Relaxed structures from a DFT study of a free-standing (001) film of 6 cation layers cut from antipolar orthorhombic (Pbca) HfO2; indexed on a 10.0 × 5.2 × 5.0 Å cell, at -3% biaxial strain, bare

They can include metastable forms, forms that only their symmetry keeps from distorting, and reference structures, such as a clean host or a free molecule. Many lattices were held, and may come from another functional. Learned potentials proposed many of the starting structures, and made any amorphous part.

A bulk crystal (HfO2), relaxed in r2SCAN+rVV10 with the lattice of the film's plane held:
{"group": "Pbca", "cell": {"a": 5.059, "b": 5.156, "c": 9.677}, "sites": [["Hf", "8c", 0.0357, 0.242, 0.6141], ["O", "8c", 0.1182, 0.6342, 0.2064], ["O", "8c", 0.2367, 0.0028, 0.9738]]}

A film (24 Hf and 48 O atoms), relaxed in r2SCAN+rVV10:
72
Lattice="5.0589 0 0 0 9.6771 0 0 0 30.6" pbc="T T F"
O 1.583 1.889 7.007
O 4.112 2.949 7.007
Hf 4.962 1.437 7.94
Hf 2.432 3.401 7.94
O 1.154 4.853 8.777
O 3.683 9.662 8.776
O 3.617 5.047 8.88
O 1.087 9.467 8.879
O 0.976 2.352 9.459
O 3.505 2.486 9.459
Hf 2.346 0.855 10.07
Hf 4.876 3.982 10.07
Hf 2.326 5.92 10.153
Hf 4.856 8.594 10.152
O 0.503 6.794 10.689
O 3.032 7.72 10.687
O 3.865 0.256 11.421
O 1.336 4.58 11.421
O 3.705 5.103 11.47
O 1.175 9.411 11.469
O 1.953 1.962 12.107
O 4.482 2.874 12.106
Hf 0.176 5.935 12.695
Hf 2.705 8.58 12.695
Hf 0.187 1.162 12.76
Hf 2.717 3.675 12.761
O 1.925 6.838 13.306
O 4.454 7.676 13.307
O 3.736 0.255 13.996
O 1.206 4.582 13.997
O 3.866 5.088 14.03
O 1.336 9.426 14.029
O 0.607 2.003 14.709
O 3.136 2.835 14.709
Hf 2.357 1.093 15.346
Hf 4.886 3.744 15.346
Hf 2.357 5.932 15.254
Hf 4.886 8.582 15.253
O 0.607 6.841 15.891
O 3.136 7.673 15.89
O 3.866 0.249 16.57
O 1.336 4.588 16.57
O 3.736 5.094 16.604
O 1.206 9.421 16.603
O 1.925 2 17.293
O 4.454 2.837 17.293
Hf 0.187 6.001 17.839
Hf 2.716 8.514 17.839
Hf 0.176 1.096 17.904
Hf 2.705 3.741 17.905
O 1.953 6.801 18.493
O 4.481 7.713 18.494
O 3.704 0.265 19.13
O 1.175 4.573 19.131
O 3.865 5.095 19.179
O 1.335 9.419 19.178
O 0.503 1.956 19.91
O 3.032 2.882 19.913
Hf 2.326 1.082 20.446
Hf 4.856 3.755 20.447
Hf 2.346 5.693 20.53
Hf 4.875 8.821 20.53
O 0.975 7.19 21.141
O 3.505 7.324 21.141
O 3.616 0.209 21.72
O 1.087 4.628 21.721
O 1.153 0.014 21.823
O 3.683 4.823 21.824
Hf 4.961 6.275 22.66
Hf 2.432 8.24 22.66
O 1.582 6.728 23.592
O 4.111 7.787 23.593

A film (24 Hf and 48 O atoms), relaxed in r2SCAN+rVV10:
72
Lattice="5.0589 0 0 0 9.6771 0 0 0 29.2" pbc="T T F"
O 1.639 4.845 6.985
O 4.169 9.628 6.985
O 1.923 1.704 7.696
O 4.452 3.091 7.696
Hf 0.046 1.269 8.175
Hf 2.575 3.528 8.174
Hf 0.357 5.776 8.186
Hf 2.887 8.697 8.185
O 1.863 6.931 8.763
O 4.393 7.541 8.759
O 3.802 5.042 9.349
O 1.272 9.43 9.348
O 3.73 0.247 9.51
O 1.201 4.547 9.511
O 0.528 1.974 10.21
O 3.057 2.82 10.21
Hf 2.38 5.94 10.675
Hf 4.91 8.53 10.674
Hf 2.286 1.076 10.785
Hf 4.815 3.717 10.785
O 0.605 6.796 11.322
O 3.135 7.674 11.322
O 3.851 0.229 12.013
O 1.32 4.564 12.014
O 3.716 5.086 12.022
O 1.187 9.384 12.021
O 1.914 1.955 12.737
O 4.443 2.837 12.737
Hf 0.185 5.916 13.272
Hf 2.714 8.553 13.271
Hf 0.152 1.082 13.352
Hf 2.681 3.71 13.352
O 1.931 6.812 13.901
O 4.46 7.657 13.902
O 3.715 0.227 14.6
O 1.185 4.565 14.601
O 3.845 5.065 14.6
O 1.316 9.404 14.6
O 0.571 1.974 15.299
O 3.099 2.819 15.299
Hf 2.349 5.921 15.848
Hf 4.879 8.548 15.848
Hf 2.316 1.077 15.929
Hf 4.846 3.714 15.929
O 0.587 6.794 16.464
O 3.116 7.676 16.463
O 3.843 0.247 17.179
O 1.314 4.545 17.178
O 3.71 5.067 17.187
O 1.18 9.402 17.187
O 1.896 1.957 17.879
O 4.425 2.834 17.878
Hf 0.215 5.914 18.415
Hf 2.744 8.554 18.415
Hf 0.121 1.101 18.526
Hf 2.65 3.691 18.525
O 1.973 6.811 18.991
O 4.502 7.656 18.991
O 3.829 5.084 19.69
O 1.3 9.384 19.69
O 3.758 0.201 19.852
O 1.228 4.589 19.851
O 0.638 2.09 20.441
O 3.167 2.7 20.438
Hf 2.144 0.934 21.015
Hf 4.673 3.855 21.014
Hf 2.455 6.104 21.026
Hf 4.985 8.362 21.026
O 0.579 6.54 21.504
O 3.109 7.927 21.505
O 0.862 0.003 22.215
O 3.391 4.785 22.215

A film (24 Hf and 48 O atoms), relaxed in r2SCAN+rVV10:
72
Lattice="5.0589 0 0 0 9.6771 0 0 0 30.4" pbc="T T F"
O 1.581 1.886 6.993
O 4.11 2.947 6.992
Hf 4.959 1.434 7.924
Hf 2.43 3.4 7.924
O 1.15 4.85 8.76
O 3.68 9.661 8.76
O 3.613 5.047 8.863
O 1.083 9.464 8.862
O 0.97 2.349 9.445
O 3.5 2.485 9.444
Hf 2.342 0.852 10.053
Hf 4.871 3.981 10.053
Hf 2.322 5.919 10.137
Hf 4.851 8.592 10.136
O 0.498 6.792 10.672
O 3.027 7.719 10.67
O 3.86 0.255 11.405
O 1.331 4.578 11.405
O 3.7 5.101 11.453
O 1.17 9.41 11.452
O 1.949 1.96 12.094
O 4.478 2.873 12.092
Hf 0.182 1.16 12.745
Hf 2.712 3.674 12.745
Hf 0.171 5.933 12.679
Hf 2.7 8.578 12.679
O 1.922 6.834 13.286
O 4.451 7.676 13.286
O 3.731 0.254 13.98
O 1.202 4.58 13.981
O 3.86 5.086 14.013
O 1.331 9.425 14.012
O 0.602 2 14.696
O 3.131 2.834 14.697
Hf 2.351 5.931 15.237
Hf 4.88 8.579 15.237
Hf 2.353 1.09 15.328
Hf 4.882 3.743 15.329
O 0.594 6.832 15.861
O 3.123 7.679 15.86
O 3.86 0.251 16.556
O 1.331 4.582 16.556
O 3.731 5.089 16.584
O 1.201 9.421 16.583
O 1.926 1.994 17.286
O 4.455 2.839 17.286
Hf 0.18 5.999 17.818
Hf 2.709 8.511 17.818
Hf 0.175 1.093 17.889
Hf 2.705 3.741 17.889
O 1.961 6.78 18.427
O 4.49 7.729 18.428
O 3.708 0.256 19.122
O 1.178 4.577 19.124
O 3.854 5.1 19.158
O 1.324 9.409 19.158
O 0.532 1.961 19.9
O 3.061 2.872 19.902
Hf 2.344 1.07 20.422
Hf 4.874 3.762 20.423
Hf 2.346 5.732 20.496
Hf 4.875 8.778 20.495
O 0.655 6.943 20.94
O 3.184 7.567 20.941
O 3.694 0.311 21.736
O 1.164 4.523 21.736
O 3.741 4.929 21.775
O 1.211 9.581 21.774
Hf 0.081 6.154 22.681
Hf 2.611 8.357 22.681
O 1.848 6.683 23.407
O 4.378 7.828 23.408
